Relaxed surfaces of HfTi2O6 (C2/m)

Miller indices refer to the conventional cell with roughly a = 9.9 Å, b = 3.6 Å, c = 6.7 Å, beta = 118.9°. A slab's termination, or an adsorbate's site, needn't be the most stable one. Unless it was free, the lattice is the bulk crystal's, which may come from another functional.

A (001) slab (3 Hf, 18 O and 6 Ti atoms), relaxed in r2SCAN with the first 13 atoms held:
27
Lattice="3.6203 0 0 -1.8102 4.9098 0 0 0 31.2065" pbc="T T F"
Ti 0 2.951 11.992
O 1.81 3.464 12.108
O 0 4.643 13.299
Ti 0 0.247 13.415
O 0 2.037 13.888
O 1.81 4.291 15.071
Hf 0 3.198 15.603
O 1.81 2.105 16.135
O 0 4.358 17.319
Ti 1.81 1.239 17.791
O 0 1.752 17.907
O 1.81 2.931 19.098
Ti 0 3.445 19.215
O 0 1.836 7.032
Ti 1.81 2.097 7.584
O 1.81 3.78 8.13
O 1.81 1.091 9.11
Hf 1.81 4.852 9.79
O 0 3.866 10.354
O 0 1.179 11.504
O 1.81 0.307 19.702
O 0 2.53 20.853
Hf 1.81 1.544 21.417
O 0 0.395 22.097
O 1.81 2.615 23.077
Ti 1.81 4.298 23.623
O 0 4.56 24.175

A (11-2) slab (5 Hf, 30 O and 10 Ti atoms), relaxed in r2SCAN with the first 15 atoms held:
45
Lattice="5.2329 0 0 0.2722 8.1226 0 0 0 27.0381" pbc="T T F"
O 1.912 2.422 12.031
O 4.652 3.91 12.204
O 4.357 1.371 12.263
O 2.601 5.199 12.409
O 2.896 7.739 12.35
O 5.341 6.688 12.582
Ti 1.788 6.591 13.355
Hf 3 3.366 13.519
Ti 4.212 0.14 13.684
O 0.659 0.043 14.456
O 3.4 1.532 14.629
O 3.377 7.115 14.688
O 1.349 2.821 14.834
O 1.644 5.361 14.775
O 4.089 4.309 15.007
O 2.365 3.692 7.445
O 4.523 1.581 7.525
O 5.113 4.408 7.602
Ti 3.914 3.251 8.193
O 1.192 6.755 8.337
Ti 1.424 4.932 8.49
Hf 5.183 0.296 8.815
O 3.095 4.788 9.591
O 4.066 2.098 9.935
O 1.32 1.167 9.989
O 0.494 4.354 10.131
O 4.106 7.552 10.064
Ti 2.916 0.917 11.002
Ti 0.295 2.726 11.131
Hf 4.129 5.597 11.069
Ti 0.473 4.005 15.907
Hf 1.871 1.135 15.969
Ti 3.085 5.815 16.036
O 0.274 2.377 16.907
O 4.68 5.564 17.049
O 2.167 7.302 16.974
O 1.934 4.633 17.103
O 2.906 1.944 17.448
Hf 0.818 6.436 18.223
Ti 4.577 1.799 18.549
O 5.081 8.099 18.702
Ti 2.087 3.481 18.845
O 0.887 2.324 19.436
O 1.477 5.15 19.513
O 3.635 3.039 19.593

A (110) slab (4 Hf, 24 O and 8 Ti atoms), relaxed in r2SCAN with the first 14 atoms held:
36
Lattice="5.2329 0 0 -2.2325 5.9037 0 0 0 27.4045" pbc="T T F"
Ti 2.96 4.836 11.441
Hf 2.728 1.273 12.034
O -0.593 5.416 11.961
O 3.817 3.033 12.107
Ti 0.264 3.613 12.627
O 1.852 5.007 12.957
O 1.076 2.043 13.231
O 3.128 1.14 14.173
O 0.12 4.079 14.448
Ti 1.708 5.473 14.778
O 0.387 0.149 15.298
Hf 1.476 1.909 15.371
O 2.565 3.67 15.443
Ti -0.989 4.25 15.963
O -2.101 5.63 7.64
O 2.89 2.576 7.818
Ti -1.13 4.235 8.137
O 0.64 4.873 8.457
O 0.011 2.37 8.597
Hf 3.867 0.825 8.742
Ti 1.59 3 9.181
O 3.305 4.174 9.733
O 2.246 1.432 9.994
O 4.387 0.492 10.732
O 1.313 3.548 11.041
O 0.659 5.538 16.364
O -0.183 2.69 16.672
O 1.958 1.751 17.411
O -1.333 4.912 17.671
Ti 2.614 0.183 18.223
Hf 0.337 2.358 18.662
O 4.193 0.813 18.808
O 1.331 4.213 18.948
Ti 3.101 4.851 19.267
O 1.314 0.606 19.587
O -1.16 3.456 19.764

A (10-1) slab (4 Hf, 24 O and 8 Ti atoms), relaxed in r2SCAN with the first 16 atoms held:
36
Lattice="3.6203 0 0 0 8.8021 0 0 0 27.0632" pbc="T T F"
O 0 2.605 11.133
Ti 1.81 2.915 11.559
O 1.81 7.629 11.594
Hf 0 0 11.914
O 1.81 1.173 12.234
Ti 1.81 5.887 12.269
O 0 6.197 12.695
O 1.81 3.951 13.094
O 0 8.545 13.969
O 1.81 6.299 14.368
O 0 2.521 14.829
Ti 0 6.609 14.794
Hf 1.81 3.694 15.149
Ti 0 0.778 15.504
O 0 4.866 15.469
O 1.81 1.088 15.93
O 0 1.034 7.552
O 1.81 7.429 7.891
O 0 4.074 8.246
Ti 0 8.132 8.334
Hf 1.81 5.39 8.815
Ti 0 2.271 8.898
O 0 6.348 9.216
O 1.81 2.47 9.43
O 0 0.239 9.882
O 1.81 4.861 10.725
O 0 7.635 16.338
O 1.81 3.455 17.181
O 0 1.224 17.633
O 1.81 6.148 17.847
Ti 1.81 1.423 18.165
Hf 0 7.106 18.248
Ti 1.81 4.364 18.73
O 1.81 8.422 18.818
O 0 5.067 19.173
O 1.81 2.659 19.511

A (010) slab (6 Hf, 36 O and 12 Ti atoms), relaxed in r2SCAN with the first 18 atoms held:
54
Lattice="6.6223 0 0 1.8806 8.5989 0 0 0 24.0508" pbc="T T F"
Hf 0 0 11.12
O 4.56 0.188 11.12
Ti 3.282 1.527 11.12
O 1.32 2.378 11.12
O 4.314 3.085 11.12
O 4.189 5.513 11.12
O 7.183 6.22 11.12
Ti 5.221 7.071 11.12
O 3.943 8.411 11.12
O 6.56 1.214 12.93
O 2.932 1.921 12.93
Ti 0.97 2.772 12.93
O 6.314 4.112 12.93
Hf 4.251 4.299 12.93
O 2.189 4.487 12.93
Ti 7.533 5.827 12.93
O 5.571 6.678 12.93
O 1.943 7.385 12.93
O 4.609 0.345 7.219
O 3.894 8.254 7.219
Ti 3.12 1.528 7.54
O 1.16 2.048 7.463
O 7.343 6.551 7.463
Ti 5.383 7.071 7.54
O 4.058 3.012 7.622
O 4.445 5.587 7.622
Hf 0 0 7.81
Ti 0.967 2.757 9.215
O 6.337 4.166 9.212
Hf 4.251 4.299 9.205
O 2.166 4.433 9.212
Ti 7.536 5.842 9.215
O 2.784 1.644 9.301
O 5.719 6.955 9.301
O 6.419 1.226 9.4
O 2.084 7.373 9.4
O 4.455 3.074 14.651
O 4.048 5.525 14.651
Hf 0 0 14.846
O 4.537 0.133 14.839
Ti 3.284 1.542 14.836
O 1.467 2.655 14.75
O 7.036 5.944 14.75
Ti 5.219 7.057 14.836
O 3.966 8.466 14.839
Hf 4.251 4.299 16.241
O 6.816 1.288 16.429
O 1.687 7.311 16.429
Ti 1.132 2.771 16.511
Ti 7.371 5.828 16.511
O 3.091 2.251 16.588
O 5.412 6.347 16.588
O 6.265 3.955 16.831
O 2.238 4.644 16.831

A (110) slab (6 Hf, 36 O and 12 Ti atoms), relaxed in r2SCAN with the first 18 atoms held:
54
Lattice="5.2329 0 0 -2.2325 5.9037 0 0 0 34.0778" pbc="T T F"
O 3.128 1.14 14.173
O 0.12 4.079 14.448
Ti 1.708 5.473 14.778
O 0.387 0.149 15.298
Hf 1.476 1.909 15.371
O 2.565 3.67 15.443
Ti -0.989 4.25 15.963
O 0.6 5.643 16.293
O -0.176 2.679 16.568
O 1.875 1.776 17.51
O -1.133 4.716 17.784
Ti 2.688 0.206 18.115
O 4.368 0.785 18.634
Hf 0.223 2.546 18.707
O 1.312 4.306 18.78
Ti 2.992 4.886 19.3
O 1.58 0.376 19.63
O 3.805 3.316 19.904
O 3.08 5.565 7.649
O 2.853 2.503 7.816
Ti -1.157 4.177 8.122
O 0.576 4.857 8.413
O -0.009 2.317 8.563
Hf 3.825 0.773 8.717
Ti 1.565 2.906 9.196
O 3.306 4.084 9.738
O 2.228 1.411 10.063
O 4.398 0.426 10.673
O 1.193 3.63 10.976
Ti 2.925 4.738 11.42
O -0.713 5.386 12.048
Hf 2.855 1.042 12.089
O 3.739 2.962 12.146
Ti 0.223 3.551 12.566
O 1.755 5.148 12.885
O 1.107 2.054 13.169
O 0.592 2.402 20.908
O 2.945 5.211 21.192
Ti 1.476 0.905 21.512
O 3.193 1.494 21.932
Hf -1.155 3.413 21.989
O 0.18 4.973 22.03
Ti 1.774 5.621 22.658
O 0.507 0.825 23.102
O 2.535 4.029 23.405
O -0.529 3.044 24.015
O 3.626 0.371 24.34
Ti 0.134 1.549 24.882
Hf 3.107 3.682 25.361
O 1.709 2.139 25.515
O -1.109 5.502 25.664
Ti 2.857 0.278 25.956
O 4.08 1.952 26.261
O 1.62 4.794 26.429

A (10-1) slab (6 Hf, 36 O and 12 Ti atoms), relaxed in r2SCAN with the first 18 atoms held:
54
Lattice="3.6203 0 0 0 8.8021 0 0 0 33.5327" pbc="T T F"
O 0 8.545 13.969
O 1.81 6.299 14.368
O 0 2.521 14.829
Ti 0 6.609 14.794
Hf 1.81 3.694 15.149
Ti 0 0.778 15.504
O 0 4.866 15.469
O 1.81 1.088 15.93
O 0 7.645 16.329
O 1.81 3.436 17.204
O 0 1.191 17.603
Ti 1.81 1.5 18.029
O 1.81 6.215 18.064
Hf 0 7.387 18.384
Ti 1.81 4.472 18.739
O 1.81 8.56 18.704
O 0 4.782 19.165
O 1.81 2.536 19.563
O 0 1.009 7.558
O 1.81 7.413 7.918
O 0 4.045 8.243
Ti 0 8.094 8.37
Hf 1.81 5.359 8.833
Ti 0 2.243 8.877
O 0 6.318 9.214
O 1.81 2.474 9.435
O 0 0.213 9.904
O 1.81 4.883 10.744
O 0 2.509 11.171
Ti 1.81 2.993 11.537
O 1.81 7.718 11.705
Hf 0 0.295 11.956
Ti 1.81 6.007 12.315
O 1.81 1.281 12.358
O 0 6.078 12.75
O 1.81 3.95 13.086
O 0 7.131 20.447
O 1.81 5.003 20.782
O 0 0.998 21.174
Ti 0 5.074 21.217
Hf 1.81 1.983 21.577
O 0 3.363 21.828
Ti 0 8.088 21.996
O 1.81 8.572 22.361
O 0 6.198 22.789
O 1.81 2.066 23.629
O 0 8.607 24.098
O 1.81 4.763 24.318
Ti 1.81 0.036 24.656
Hf 0 5.722 24.7
Ti 1.81 2.987 25.163
O 1.81 7.036 25.29
O 0 3.667 25.615
O 1.81 1.27 25.975

A (001) slab (2 Hf, 12 O and 4 Ti atoms), relaxed in r2SCAN with the first 12 atoms held:
18
Lattice="3.6232 0 0 -1.8116 4.9102 0 0 0 25.4361" pbc="T T F"
O 0 1.809 5.819
Ti 1.812 2.074 6.366
O 1.812 3.76 6.899
O 1.812 1.066 7.894
Hf 1.812 4.828 8.564
O 0 3.815 9.099
O 0 1.156 10.283
Ti 0 2.947 10.756
O 1.812 3.457 10.877
O 0 4.643 12.059
Ti 0 0.242 12.18
O 0 2.033 12.653
O 1.812 4.246 13.819
Hf 0 3.253 14.377
O 1.812 2.105 15.051
O 0 4.327 16.037
Ti 1.812 1.1 16.579
O 0 1.363 17.128

A (001) slab (4 Hf, 24 O and 8 Ti atoms), relaxed in HSE06+D4 with the first 24 atoms held:
36
Lattice="1.8116 4.9102 0 -7.2464 0 0 0 0 25.4361" pbc="T T F"
O -3.623 1.809 5.819
O 0 1.809 5.819
Ti -5.435 2.074 6.366
Ti -1.812 2.074 6.366
O -5.435 3.76 6.899
O -1.812 3.76 6.899
O -5.435 1.066 7.894
O -1.812 1.066 7.894
Hf -5.435 4.828 8.564
Hf -1.812 4.828 8.564
O -3.623 3.815 9.099
O 0 3.815 9.099
O -3.623 1.156 10.283
O 0 1.156 10.283
Ti -3.623 2.947 10.756
Ti 0 2.947 10.756
O -5.435 3.457 10.877
O -1.812 3.457 10.877
O -3.623 4.643 12.059
O 0 4.643 12.059
Ti -3.623 0.242 12.18
Ti 0 0.242 12.18
O -3.623 2.033 12.653
O 0 2.033 12.653
O -5.435 4.257 13.796
O -1.811 4.257 13.796
Hf -3.623 3.269 14.352
Hf 0 3.269 14.352
O -5.434 2.138 15.046
O -1.811 2.138 15.046
O -3.622 4.371 15.995
O 0.002 4.371 15.995
Ti -5.433 1.12 16.557
Ti -1.81 1.12 16.557
O -3.623 1.378 17.093
O 0.001 1.378 17.093

A (001) slab (3 Hf, 18 O and 6 Ti atoms), relaxed in r2SCAN with the first 13 atoms held:
27
Lattice="3.6232 0 0 -1.8116 4.9102 0 0 0 31.2455" pbc="T T F"
Ti 0 2.947 12.006
O 1.812 3.457 12.127
O 0 4.643 13.309
Ti 0 0.242 13.43
O 0 2.033 13.903
O 1.812 4.284 15.087
Hf 0 3.189 15.623
O 1.812 2.094 16.158
O 0 4.345 17.342
Ti 1.812 1.226 17.816
O 0 1.736 17.936
O 1.812 2.922 19.119
Ti 0 3.431 19.239
O 0 1.832 7.048
Ti 1.812 2.093 7.598
O 1.812 3.775 8.146
O 1.812 1.086 9.123
Hf 1.812 4.849 9.804
O 0 3.863 10.37
O 0 1.175 11.519
O 1.812 0.293 19.727
O 0 2.515 20.876
Hf 1.812 1.529 21.442
O 0 0.383 22.122
O 1.812 2.603 23.099
Ti 1.812 4.286 23.647
O 0 4.546 24.198

A (110) slab (4 Hf, 24 O and 8 Ti atoms), relaxed in r2SCAN with the first 14 atoms held:
36
Lattice="5.2337 0 0 -2.2417 5.9133 0 0 0 27.4129" pbc="T T F"
Ti 2.953 4.838 11.444
Hf 2.725 1.269 12.037
O -0.601 5.419 11.965
O 3.81 3.033 12.109
Ti 0.257 3.614 12.63
O 1.847 5.004 12.963
O 1.071 2.042 13.234
O 3.126 1.131 14.179
O 0.108 4.082 14.45
Ti 1.698 5.472 14.783
O 0.387 0.14 15.304
Hf 1.471 1.904 15.376
O 2.556 3.668 15.448
Ti -0.997 4.248 15.969
O -2.114 5.635 7.651
O 2.885 2.579 7.823
Ti -1.14 4.239 8.141
O 0.629 4.879 8.459
O 0.005 2.369 8.602
Hf 3.863 0.824 8.748
Ti 1.582 3 9.187
O 3.3 4.174 9.738
O 2.242 1.433 10
O 4.383 0.484 10.737
O 1.303 3.553 11.041
O 0.652 5.533 16.372
O -0.186 2.689 16.676
O 1.955 1.74 17.413
O -1.345 4.912 17.675
Ti 2.615 0.172 18.226
Hf 0.334 2.349 18.665
O 4.192 0.804 18.811
O 1.327 4.207 18.954
Ti 3.096 4.847 19.272
O 1.312 0.594 19.59
O -1.165 3.451 19.762

A (11-2) slab (5 Hf, 30 O and 10 Ti atoms), relaxed in r2SCAN with the first 15 atoms held:
45
Lattice="5.2337 0 0 0.2666 8.1349 0 0 0 27.0446" pbc="T T F"
O 1.908 2.428 12.033
O 4.647 3.918 12.204
O 4.356 1.372 12.262
O 2.592 5.214 12.413
O 2.883 7.76 12.355
O 5.331 6.703 12.584
Ti 1.777 6.607 13.358
Hf 2.992 3.376 13.522
Ti 4.207 0.145 13.686
O 0.653 0.049 14.46
O 3.393 1.538 14.632
O 3.368 7.127 14.69
O 1.337 2.834 14.84
O 1.628 5.38 14.782
O 4.077 4.324 15.012
O 4.519 1.578 7.529
O 2.361 3.694 7.452
O 5.11 4.407 7.606
Ti 3.91 3.249 8.195
O 1.179 6.761 8.344
Ti 1.418 4.937 8.494
Hf 5.18 0.293 8.82
O 3.09 4.8 9.593
O 4.063 2.104 9.937
O 1.316 1.167 9.992
O 0.49 4.36 10.135
O 4.096 7.566 10.069
Ti 2.911 0.918 11.005
Ti 0.289 2.73 11.134
Hf 4.125 5.603 11.071
Ti 0.461 4.021 15.91
Hf 1.859 1.148 15.974
Ti 3.073 5.834 16.039
O 0.26 2.392 16.91
O 2.154 7.321 16.975
O 1.922 4.648 17.107
O 4.669 5.585 17.052
O 2.894 1.952 17.451
Hf 0.804 6.459 18.225
Ti 4.566 1.814 18.551
O 5.072 8.126 18.701
Ti 2.074 3.502 18.85
O 0.874 2.345 19.439
O 1.465 5.174 19.516
O 3.623 3.058 19.593

A (10-1) slab (4 Hf, 24 O and 8 Ti atoms), relaxed in r2SCAN with the first 16 atoms held:
36
Lattice="3.6232 0 0 0 8.816 0 0 0 27.0681" pbc="T T F"
O 0 2.618 11.134
Ti 1.812 2.922 11.56
O 1.812 7.639 11.597
Hf 0 0 11.916
O 1.812 1.177 12.235
Ti 1.812 5.894 12.272
O 0 6.198 12.699
O 1.812 3.957 13.097
O 0 8.552 13.971
O 1.812 6.311 14.369
O 0 2.517 14.833
Ti 0 6.615 14.796
Hf 1.812 3.693 15.152
Ti 0 0.772 15.508
O 0 4.87 15.471
O 1.812 1.076 15.934
O 0 1.04 7.559
O 1.812 7.448 7.898
O 0 4.081 8.254
Ti 0 8.152 8.337
Hf 1.812 5.407 8.82
Ti 0 2.28 8.904
O 0 6.36 9.215
O 1.812 2.471 9.435
O 0 0.24 9.888
O 1.812 4.87 10.726
O 0 7.639 16.342
O 1.812 3.453 17.18
O 0 1.222 17.633
O 1.812 6.149 17.853
Ti 1.812 1.413 18.164
Hf 0 7.103 18.248
Ti 1.812 4.358 18.731
O 1.812 8.429 18.814
O 0 5.061 19.17
O 1.812 2.654 19.509
